Relaxed structures from a DFT study of an O vacancy near the interface of orthorhombic Hf0.5Zr0.5O2(100) on amorphous SiO2

They can include metastable forms and reference structures, such as a clean host or a free molecule. Learned potentials proposed many of the starting structures, and made any amorphous part.

A periodic cell (Hf25O173Si37Zr25, charge -1, net moment 1 μB), relaxed in r2SCAN:
260
Lattice="11.3069 0 0 0.0483 11.343 0 0 0 25.8547" pbc="T T T"
O 2.967 5.962 0.073
O 5.075 7.577 0.126
O 9.771 7.923 0.082
O 6.766 1.044 0.187
O 7.361 8.861 0.157
O 11.295 10.089 0.177
O 9.36 1.849 0.309
O 4.983 4.143 0.343
O 0.479 6.756 0.253
O 2.54 10.816 0.416
Hf 3.638 9.104 0.849
Zr 9.148 4.123 0.976
Hf 1.188 4.94 0.978
Zr 2.439 1.672 1.096
Hf 5.953 2.788 1.336
Zr 4.647 5.797 1.318
Hf 8.191 7.387 1.346
Zr 6.75 10.666 1.339
Zr 11.317 8.419 1.393
Hf 10.446 0.508 1.467
O 4.327 1.683 1.781
O 8.733 10.764 1.754
O 10.959 3.748 1.883
O 6.603 6.195 1.855
O 1.957 8.634 1.918
O 5.001 10.137 2.322
O 7.66 3.319 2.446
O 0.897 0.96 2.54
O 2.009 3.288 2.521
O 2.982 5.536 2.537
O 4.21 7.779 2.548
O 8.889 5.585 2.583
O 9.721 7.924 2.614
O 10.927 10.156 2.744
O 6.481 0.96 2.77
O 0.601 6.406 2.84
O 7.308 8.848 2.812
O 5.221 4.151 2.954
O 9.784 1.617 3.115
Zr 4.448 0.523 3.596
Zr 2.427 7.37 3.591
Zr 0.222 2.813 3.653
Zr 7.046 5.143 3.659
Zr 9.148 9.7 3.754
Hf 5.588 8.639 3.938
Hf 7.91 1.816 4.036
Hf 3.383 4.088 4.022
Hf 10.267 6.345 4.049
Hf 1.057 10.824 4.122
O 2.983 10.519 4.32
O 1.05 8.682 4.449
O 3.493 2.044 4.55
O 10.343 4.277 4.518
O 5.821 6.588 4.459
O 8.085 11.151 4.569
O 5.23 10.393 5.001
O 0.537 1.27 5.119
O 7.285 3.596 5.056
O 2.738 5.849 5.074
O 9.544 8.103 5.087
O 8.444 5.856 5.217
O 3.892 8.126 5.17
O 1.63 3.602 5.25
O 10.583 10.418 5.28
O 6.243 1.365 5.415
O 7.008 8.818 5.587
O 4.677 4.312 5.702
O 0.132 6.508 5.746
O 9.198 2.071 5.75
Zr 9.103 4.115 6.3
Zr 4.556 6.416 6.264
Zr 0.067 8.686 6.292
Zr 6.816 10.922 6.317
Zr 2.271 1.885 6.374
Hf 3.483 9.835 6.394
Hf 8.11 7.464 6.59
Hf 10.336 0.672 6.659
Hf 5.842 2.94 6.667
Hf 1.338 5.178 6.665
O 6.411 6.266 7.1
O 1.951 8.529 7.067
O 4.133 1.816 7.2
O 10.935 4.012 7.194
O 8.662 10.902 7.214
O 5.298 10.307 7.608
O 0.768 1.21 7.666
O 7.607 3.477 7.727
O 3.135 5.699 7.677
O 9.86 8.008 7.668
O 8.768 5.729 7.849
O 4.277 8.033 7.793
O 11.002 10.267 7.859
O 6.499 1.198 8.035
O 1.972 3.447 7.988
O 7.463 8.656 8.279
O 2.996 10.919 8.294
O 5.224 4.013 8.446
O 0.741 6.317 8.353
O 9.728 1.815 8.454
Zr 2.517 7.496 8.836
Zr 4.695 0.677 8.941
Zr 6.922 5.277 8.914
Zr 9.181 9.794 8.902
Zr 0.145 2.94 8.991
Hf 1.191 10.898 9.143
Hf 10.198 6.48 9.177
Hf 5.644 8.78 9.227
Hf 7.892 1.988 9.373
Hf 3.416 4.098 9.366
O 1.205 8.83 9.623
O 5.671 6.676 9.669
O 10.286 4.421 9.845
O 8.229 0.003 10.008
O 3.502 2.025 10.005
O 0.593 1.268 10.158
O 9.594 8.207 10.238
O 5.132 10.514 10.246
O 2.717 5.885 10.257
O 7.278 3.766 10.432
O 8.387 6.043 10.405
O 10.691 10.434 10.38
O 3.874 8.273 10.52
O 6.17 1.513 10.679
O 1.58 3.604 10.67
O 7.019 9.014 10.907
O 11.302 6.609 11.023
O 4.645 4.357 11.078
O 2.257 10.895 11.11
O 9.145 2.274 11.179
Zr 4.442 6.472 11.439
Zr 0.136 8.725 11.431
Zr 2.16 1.613 11.534
Zr 9.024 4.346 11.51
Hf 9.978 0.473 11.682
Zr 6.74 11.011 11.685
Hf 8.224 7.634 11.821
Hf 1.222 5.333 11.864
Hf 5.889 3.095 12.132
O 6.378 6.45 12.153
O 1.833 8.284 12.282
Hf 3.352 9.571 12.288
O 10.849 4.061 12.547
O 0.248 1.539 12.643
O 8.458 11.162 12.622
O 3.005 5.861 12.849
O 9.888 8.248 12.878
O 3.457 1.037 12.984
O 8.768 5.885 13.007
O 10.985 10.394 12.957
O 5.158 10.439 13.089
O 6.078 1.323 13.184
O 4.606 7.817 13.173
O 1.875 3.325 13.307
O 7.429 3.881 13.25
Si 0.259 2.931 13.436
O 7.277 8.38 13.517
O 4.517 3.463 13.609
Si 6.101 7.322 13.56
Si 4.781 0.546 13.796
O 0.794 5.915 13.797
Si 10.346 9.333 14.015
Si 7.799 5.228 14.151
O 2.703 9.919 14.166
Si 2.278 6.172 14.336
Si 3.146 3.55 14.414
O 6.487 6.117 14.624
O 0.313 8.764 14.823
O 11.016 2.724 14.896
O 9.219 9.633 15.141
O 2.878 4.933 15.201
O 2.552 7.494 15.199
Si 1.886 8.978 15.172
O 4.724 0.675 15.429
O 2.842 2.389 15.512
O 8.683 5.015 15.488
O 0.371 0.308 15.991
Si 11.063 1.779 16.204
Si 4.078 1.834 16.39
O 9.557 7.366 16.454
O 9.516 1.574 16.629
O 5.059 3.136 16.557
Si 9.246 8.956 16.625
Si 9.422 5.778 16.72
O 1.809 9.581 16.7
O 10.812 5.01 17.054
Si 0.571 10.513 17.164
O 0.556 2.629 17.322
O 7.498 3.053 17.37
O 7.815 9.135 17.421
O 10.473 9.7 17.405
Si 6.031 3.562 17.774
O 3.658 1.396 17.903
Si 8.715 2.161 17.898
Si 11.102 3.812 18.123
O 6.084 5.147 18.135
O 8.634 5.567 18.099
O 0.883 11.334 18.533
O 8.119 0.925 18.735
O 9.755 3.102 18.726
Si 7.11 8.892 18.887
Si 7.333 5.785 18.991
O 5.543 2.74 19.078
O 5.498 9.064 19.159
O 0.714 4.316 19.323
O 7.321 7.355 19.298
Si 4.241 1.828 19.376
O 1.383 6.862 19.685
O 7.844 9.908 19.906
Si 8.488 0.015 20.015
O 0.597 9.318 20.025
Si 0.358 10.901 20.004
O 10.111 11.204 20.138
O 4.705 0.509 20.163
O 3.285 2.617 20.438
O 7.459 4.983 20.379
Si 1.201 5.407 20.377
O 3.132 8.729 20.424
Si 1.604 8.207 20.566
Si 4.743 8.779 20.592
O 2.632 5.037 20.997
O 1.033 0.322 21.211
O 8 0.79 21.317
O 5.084 4.293 21.281
O 5.258 7.407 21.285
Si 3.567 3.841 21.506
O 0.158 5.535 21.614
Si 4.713 0.123 21.745
Si 6.614 4.545 21.683
O 5.14 9.906 21.691
O 1.105 7.922 22.087
O 7.278 3.196 22.245
O 3.295 0.323 22.432
Si 7.269 1.605 22.467
Si 1.72 0.544 22.65
O 5.761 1.034 22.572
O 6.599 5.735 22.781
Si 0.476 6.596 22.808
Si 5.547 6.968 22.824
O 3.368 3.576 23.092
O 1.41 2.023 23.227
O 4.166 6.579 23.546
O 10.453 6.76 23.697
O 6.249 8.18 23.657
O 8.122 1.35 23.818
O 1.673 6.103 23.76
O 1.268 10.803 23.757
Si 2.511 2.758 24.222
Si 2.897 6.826 24.545
O 2.751 8.371 24.999
O 3.321 1.661 25.055
Si 5.995 8.643 25.166
Si 7.98 1.861 25.323
Si 10.264 6.417 25.291
Si 1.181 10.961 25.356
O 1.867 3.546 25.532
O 7.506 3.378 25.639
O 10.719 4.786 25.558
O 5.27 10.045 25.555
O 0.607 1.085 25.848
O 8.666 5.886 25.8

A periodic cell (Hf25O173Si37Zr25, charge -2), relaxed in r2SCAN:
260
Lattice="11.3069 0 0 0.0483 11.343 0 0 0 25.8547" pbc="T T T"
O 11.162 10.307 0.001
O 6.725 1.067 0.166
O 2.856 6.013 0.23
O 7.246 8.874 0.233
O 9.297 1.897 0.272
O 0.316 6.806 0.332
O 4.933 7.649 0.257
O 4.872 4.154 0.415
O 2.421 10.945 0.364
Hf 1.058 4.975 0.947
Zr 2.432 1.868 0.956
Zr 9.097 4.149 0.956
Zr 11.272 8.653 1.179
Hf 3.546 9.362 1.155
Zr 6.848 10.704 1.313
Hf 10.472 0.657 1.434
Hf 5.898 2.808 1.381
Zr 4.639 5.857 1.367
Hf 8.206 7.424 1.387
O 8.824 10.763 1.735
O 4.262 1.623 1.756
O 10.909 3.641 1.779
O 6.601 6.21 1.863
O 1.805 8.506 1.961
O 0.949 1.157 2.424
O 7.703 3.326 2.428
O 2.059 3.467 2.402
O 5.314 10.11 2.403
O 9.873 7.952 2.511
O 8.921 5.636 2.553
O 4.103 7.996 2.695
O 11.089 10.275 2.666
O 6.487 1.041 2.756
O 3.253 5.675 2.782
O 0.714 5.979 2.88
O 7.47 8.718 2.93
O 3.013 10.829 2.929
O 5.289 4.05 3.002
O 9.799 1.622 3.12
Zr 0.276 2.901 3.608
Zr 4.58 0.525 3.652
Zr 7.111 5.123 3.66
Zr 2.262 7.346 3.671
Zr 9.323 9.694 3.717
Hf 7.963 1.795 4.032
Hf 10.374 6.385 4.01
Hf 5.637 8.562 3.958
Hf 1.301 10.965 3.97
Hf 3.424 4.132 4.061
O 3.493 2.042 4.43
O 10.319 4.22 4.492
O 5.863 6.503 4.457
O 8.111 11.091 4.518
O 1.917 9.201 4.848
O 0.558 1.288 5.011
O 5.009 10.307 4.99
O 7.301 3.546 5.067
O 9.464 8.11 5.086
O 1.672 3.575 5.223
O 2.701 5.85 5.216
O 8.485 5.829 5.213
O 10.773 10.363 5.206
O 6.179 1.274 5.348
O 4.08 8.009 5.329
O 4.691 4.253 5.728
O 6.942 8.806 5.682
O 9.187 2.008 5.763
O 0.064 6.376 5.84
Zr 0.135 8.515 6.065
Zr 2.343 1.787 6.256
Zr 9.145 4.094 6.269
Zr 4.592 6.333 6.33
Zr 6.826 10.835 6.284
Hf 3.451 9.653 6.447
Hf 10.382 0.602 6.593
Hf 8.149 7.435 6.593
Hf 5.889 2.875 6.663
Hf 1.374 5.097 6.718
O 6.453 6.232 7.128
O 4.163 1.771 7.17
O 10.955 3.909 7.176
O 1.89 8.435 7.179
O 8.674 10.835 7.152
O 0.824 1.138 7.572
O 9.923 7.972 7.65
O 5.346 10.231 7.611
O 7.651 3.43 7.732
O 3.181 5.625 7.763
O 8.804 5.692 7.844
O 11.027 10.26 7.829
O 4.252 7.986 7.9
O 6.529 1.151 7.994
O 1.991 3.394 7.994
O 3.002 10.831 8.246
O 7.513 8.594 8.325
O 9.768 1.719 8.443
O 5.265 3.951 8.438
O 0.773 6.203 8.421
Zr 9.255 9.744 8.85
Zr 4.719 0.607 8.89
Zr 6.96 5.224 8.912
Zr 2.508 7.426 8.907
Zr 0.167 2.876 8.956
Hf 1.197 10.833 9.115
Hf 10.219 6.453 9.167
Hf 5.684 8.719 9.242
Hf 7.933 1.927 9.349
Hf 3.437 4.047 9.353
O 5.698 6.611 9.695
O 1.216 8.785 9.673
O 10.309 4.364 9.83
O 3.536 1.952 9.973
O 8.294 11.279 9.989
O 0.644 1.208 10.112
O 9.602 8.177 10.248
O 5.151 10.468 10.225
O 2.739 5.819 10.306
O 7.31 3.714 10.437
O 8.416 5.998 10.405
O 10.719 10.39 10.376
O 3.895 8.211 10.587
O 6.202 1.465 10.653
O 1.609 3.543 10.665
O 11.309 6.564 11.042
O 6.997 8.952 10.961
O 4.671 4.292 11.078
O 2.299 10.842 11.115
O 9.175 2.221 11.158
Zr 2.198 1.559 11.499
Zr 9.061 4.299 11.492
Zr 4.477 6.409 11.464
Zr 0.139 8.681 11.45
Hf 9.987 0.423 11.666
Zr 6.754 10.967 11.66
Hf 8.239 7.584 11.829
Hf 1.242 5.279 11.857
Hf 5.93 3.048 12.111
O 6.41 6.385 12.179
O 1.826 8.249 12.328
Hf 3.365 9.511 12.295
O 10.873 4.006 12.536
O 0.278 1.489 12.618
O 8.47 11.115 12.61
O 3.013 5.823 12.859
O 9.889 8.211 12.902
O 3.481 1.025 12.985
O 8.8 5.83 13.007
O 10.987 10.36 12.965
O 5.164 10.402 13.086
O 6.105 1.277 13.163
O 4.633 7.747 13.217
O 1.906 3.292 13.288
O 7.469 3.819 13.258
Si 0.296 2.878 13.413
O 4.559 3.438 13.61
Si 6.128 7.255 13.589
O 7.309 8.306 13.557
Si 4.803 0.517 13.781
O 0.798 5.866 13.797
Si 10.339 9.309 14.024
Si 7.832 5.171 14.149
O 2.719 9.882 14.186
Si 2.278 6.135 14.337
Si 3.176 3.527 14.39
O 6.514 6.041 14.643
O 0.302 8.751 14.848
O 11.068 2.697 14.885
O 9.211 9.63 15.15
O 2.894 4.899 15.198
O 2.531 7.454 15.216
Si 1.884 8.945 15.176
O 4.769 0.676 15.419
O 2.865 2.368 15.494
O 8.713 4.99 15.5
O 0.377 0.296 15.992
Si 11.086 1.775 16.202
Si 4.111 1.838 16.365
O 9.526 7.365 16.469
O 9.53 1.583 16.607
O 5.068 3.159 16.55
Si 9.226 8.957 16.634
Si 9.419 5.775 16.733
O 1.804 9.552 16.708
O 10.815 5.018 17.071
Si 0.567 10.49 17.152
O 0.557 2.632 17.336
O 7.513 3.086 17.323
O 7.801 9.158 17.443
O 10.464 9.689 17.412
Si 6.051 3.585 17.758
O 3.687 1.402 17.879
Si 8.71 2.172 17.861
Si 11.093 3.814 18.133
O 8.643 5.577 18.126
O 6.106 5.159 18.172
O 0.879 11.317 18.515
O 8.078 0.94 18.68
O 9.742 3.094 18.717
Si 7.085 8.921 18.908
Si 7.35 5.814 19.026
O 5.586 2.739 19.055
O 5.47 9.05 19.195
Si 4.269 1.847 19.342
O 7.328 7.388 19.316
O 0.664 4.337 19.357
O 1.275 6.912 19.704
O 7.789 9.968 19.921
Si 8.444 0.074 19.991
Si 0.318 10.954 19.986
O 4.723 0.528 20.131
O 0.546 9.377 20.117
O 10.068 11.254 20.093
O 3.311 2.666 20.381
Si 1.173 5.443 20.388
O 3.087 8.746 20.409
O 7.487 5.08 20.451
Si 1.556 8.241 20.597
Si 4.694 8.793 20.624
O 2.653 5.106 20.902
O 0.986 0.467 21.13
O 5.093 4.376 21.183
O 7.976 0.905 21.268
Si 3.584 3.913 21.423
O 5.17 7.44 21.378
Si 4.691 0.166 21.716
Si 6.581 4.634 21.715
O 0.213 5.521 21.691
O 5.084 9.942 21.701
O 1.111 7.93 22.123
O 3.256 0.411 22.344
O 7.215 3.27 22.275
Si 7.233 1.674 22.448
O 5.738 1.072 22.545
Si 1.691 0.676 22.559
O 6.478 5.779 22.855
Si 0.477 6.62 22.869
Si 5.435 7.027 22.935
O 3.397 3.68 23.014
O 1.41 2.167 23.115
O 4.064 6.678 23.693
O 10.407 6.791 23.679
O 1.219 10.948 23.66
O 8.079 1.404 23.795
O 6.129 8.239 23.768
O 1.62 6.204 23.908
Si 2.518 2.865 24.127
Si 2.817 6.955 24.743
O 3.313 1.732 24.932
O 2.627 8.48 25.223
Si 7.911 1.914 25.303
Si 10.174 6.474 25.278
Si 5.838 8.698 25.285
Si 1.124 11.135 25.256
O 1.881 3.604 25.458
O 10.668 4.822 25.51
O 7.422 3.42 25.636
O 5.158 10.117 25.657
O 0.586 1.266 25.754
O 8.623 5.922 25.793
O 9.664 8.021 25.829

A periodic cell (Hf25O173Si37Zr25, charge +2), relaxed in HSE06:
260
Lattice="11.3069 0 0 0.0483 11.343 0 0 0 25.8547" pbc="T T T"
O 0.638 1.099 0.019
O 2.957 5.934 0.069
O 5.051 7.578 0.14
O 9.786 7.933 0.098
O 6.763 1.023 0.227
O 7.344 8.863 0.165
O 9.357 1.835 0.308
O 0.461 6.751 0.288
O 11.34 10.108 0.253
O 4.919 4.104 0.394
O 2.587 10.883 0.403
Hf 1.174 4.9 0.844
Hf 3.61 9.128 0.84
Zr 9.143 4.129 0.943
Zr 2.477 1.774 0.951
Hf 5.943 2.768 1.341
Zr 4.644 5.803 1.299
Hf 8.196 7.379 1.319
Zr 6.743 10.631 1.335
Zr 11.336 8.39 1.433
Hf 10.466 0.49 1.451
O 8.719 10.801 1.758
O 4.261 1.602 1.886
O 10.952 3.813 1.876
O 6.591 6.2 1.851
O 1.956 8.788 2.014
O 7.682 3.345 2.433
O 2.013 3.35 2.416
O 5 10.276 2.461
O 1.052 0.911 2.557
O 3.031 5.604 2.566
O 8.883 5.598 2.57
O 4.203 7.859 2.554
O 9.688 7.948 2.609
O 6.538 1.055 2.774
O 7.292 8.896 2.798
O 10.876 10.172 2.796
O 0.609 6.628 2.89
O 5.252 4.141 2.957
O 9.871 1.652 3.086
Zr 0.264 2.864 3.608
Zr 7.048 5.151 3.643
Zr 2.439 7.411 3.611
Zr 9.096 9.691 3.749
Zr 4.813 0.692 3.774
Hf 5.582 8.645 3.941
Hf 8.032 1.881 4.018
Hf 3.409 4.135 3.988
Hf 10.246 6.354 4.035
Hf 0.982 10.89 4.143
O 5.843 6.615 4.449
O 3.553 2.076 4.462
O 10.398 4.294 4.507
O 1.274 8.87 4.57
O 8.113 11.203 4.56
O 7.306 3.598 5.042
O 5.085 10.399 5.033
O 0.449 1.333 5.097
O 2.746 5.868 5.07
O 9.572 8.129 5.075
O 1.694 3.576 5.209
O 8.464 5.861 5.207
O 3.918 8.146 5.204
O 6.179 1.349 5.31
O 10.685 10.416 5.336
O 2.581 11.155 5.457
O 7.042 8.899 5.553
O 4.697 4.335 5.672
O 0.177 6.564 5.704
O 9.18 2.088 5.755
Zr 2.312 1.847 6.277
Zr 9.11 4.136 6.315
Zr 4.567 6.391 6.267
Zr 0.061 8.623 6.329
Zr 6.869 10.93 6.318
Hf 8.1 7.472 6.598
Hf 3.634 9.742 6.607
Hf 10.336 0.704 6.693
Hf 5.85 2.958 6.669
Hf 1.356 5.172 6.651
O 6.413 6.291 7.086
O 1.918 8.659 7.136
O 4.134 1.805 7.156
O 10.945 4.03 7.168
O 8.666 10.898 7.198
O 0.855 1.15 7.588
O 9.869 7.989 7.649
O 5.396 10.284 7.628
O 7.626 3.488 7.704
O 3.137 5.719 7.652
O 8.763 5.737 7.829
O 4.265 8.038 7.812
O 6.516 1.218 7.95
O 1.988 3.442 7.915
O 11.006 10.258 7.855
O 0.753 6.341 8.303
O 7.493 8.639 8.26
O 3.048 10.907 8.279
O 9.779 1.818 8.419
O 5.237 4.013 8.389
Zr 6.942 5.266 8.92
Zr 2.508 7.476 8.879
Zr 9.209 9.772 8.916
Zr 4.748 0.694 8.953
Zr 0.198 2.934 8.967
Hf 10.212 6.45 9.19
Hf 1.221 10.856 9.156
Hf 5.693 8.747 9.28
Hf 7.926 1.973 9.364
Hf 3.424 4.074 9.357
O 1.212 8.804 9.64
O 5.701 6.658 9.653
O 10.324 4.394 9.821
O 3.535 2.01 9.973
O 8.298 11.328 9.957
O 0.637 1.258 10.09
O 2.728 5.868 10.23
O 9.604 8.19 10.221
O 5.158 10.517 10.211
O 7.306 3.752 10.39
O 8.417 6.009 10.388
O 10.713 10.417 10.374
O 3.895 8.242 10.502
O 6.191 1.498 10.601
O 1.614 3.581 10.611
O 7.04 9.007 10.885
O 4.67 4.355 11.021
O 11.319 6.589 11
O 9.152 2.25 11.137
O 2.272 10.883 11.084
Zr 4.445 6.452 11.434
Zr 2.174 1.581 11.515
Zr 9.038 4.316 11.503
Zr 0.131 8.701 11.451
Hf 9.984 0.446 11.682
Zr 6.736 11.004 11.668
Hf 8.233 7.603 11.831
Hf 1.224 5.3 11.863
Hf 5.896 3.089 12.113
O 6.374 6.44 12.125
O 1.831 8.274 12.256
Hf 3.347 9.551 12.329
O 10.861 4.018 12.516
O 0.277 1.516 12.581
O 8.443 11.155 12.579
O 3.009 5.846 12.817
O 3.462 0.99 12.943
O 9.895 8.219 12.868
O 10.96 10.362 12.946
O 8.769 5.851 12.974
O 6.072 1.304 13.106
O 4.609 7.799 13.145
O 5.179 10.425 13.059
O 7.443 3.866 13.204
O 1.885 3.298 13.267
Si 0.273 2.89 13.417
O 4.511 3.436 13.543
Si 6.099 7.298 13.545
O 7.277 8.351 13.488
Si 4.792 0.531 13.769
O 0.811 5.879 13.768
Si 10.345 9.3 14.026
Si 7.805 5.205 14.139
O 2.707 9.886 14.173
Si 2.289 6.146 14.32
Si 3.158 3.521 14.385
O 6.482 6.084 14.585
O 0.327 8.732 14.792
O 11.016 2.647 14.855
O 9.216 9.598 15.135
O 2.899 4.904 15.161
O 2.558 7.465 15.176
Si 1.886 8.944 15.186
O 4.758 0.675 15.387
O 2.865 2.354 15.463
O 8.682 5.005 15.466
O 0.367 0.273 15.999
Si 11.049 1.74 16.197
Si 4.096 1.819 16.364
O 9.547 7.343 16.436
O 5.053 3.131 16.532
O 9.501 1.544 16.601
Si 9.239 8.928 16.631
Si 9.414 5.762 16.716
O 1.801 9.544 16.7
O 10.799 4.987 17.034
Si 0.566 10.481 17.171
O 0.539 2.614 17.291
O 7.487 3.025 17.329
O 7.815 9.116 17.421
O 10.475 9.663 17.394
Si 6.031 3.542 17.755
O 3.666 1.361 17.859
Si 8.698 2.134 17.87
Si 11.078 3.787 18.101
O 6.088 5.118 18.143
O 8.623 5.554 18.088
O 0.88 11.289 18.541
O 8.106 0.909 18.721
O 9.734 3.076 18.691
Si 7.102 8.878 18.883
O 5.541 2.701 19.043
Si 7.331 5.773 18.991
O 5.487 9.043 19.139
Si 4.235 1.802 19.331
O 0.67 4.287 19.317
O 7.311 7.342 19.293
O 1.322 6.84 19.66
O 7.816 9.908 19.903
Si 8.47 0.009 20.005
O 0.553 9.282 20.043
Si 0.327 10.862 20.001
O 4.666 0.491 20.146
O 10.091 11.19 20.131
Si 1.164 5.387 20.35
O 3.277 2.616 20.372
O 7.469 4.992 20.393
O 3.109 8.692 20.366
Si 1.586 8.177 20.533
Si 4.714 8.76 20.552
O 2.61 5.037 20.947
O 1.008 0.266 21.219
O 5.078 4.306 21.223
O 8.005 0.803 21.31
O 5.226 7.401 21.279
Si 3.565 3.848 21.409
O 0.156 5.509 21.623
Si 4.694 0.099 21.717
Si 6.597 4.547 21.67
O 5.09 9.879 21.667
O 1.147 7.886 22.077
O 7.226 3.192 22.262
O 3.288 0.303 22.443
Si 7.244 1.598 22.446
O 5.751 0.993 22.549
Si 1.712 0.492 22.631
O 6.544 5.725 22.789
Si 0.475 6.587 22.787
Si 5.518 6.975 22.806
O 3.361 3.579 23.006
O 1.415 1.972 23.222
O 4.136 6.631 23.562
O 10.458 6.787 23.692
O 6.222 8.182 23.666
O 8.076 1.347 23.824
O 1.634 6.101 23.804
O 1.267 10.786 23.787
Si 2.541 2.748 24.111
Si 2.872 6.827 24.549
O 3.393 1.724 25.017
O 2.698 8.355 25.083
Si 5.979 8.629 25.169
Si 7.966 1.84 25.325
Si 10.265 6.438 25.268
Si 1.203 10.965 25.372
O 1.867 3.495 25.456
O 10.717 4.789 25.516
O 5.268 10.028 25.632
O 7.481 3.351 25.68
O 8.68 5.889 25.795
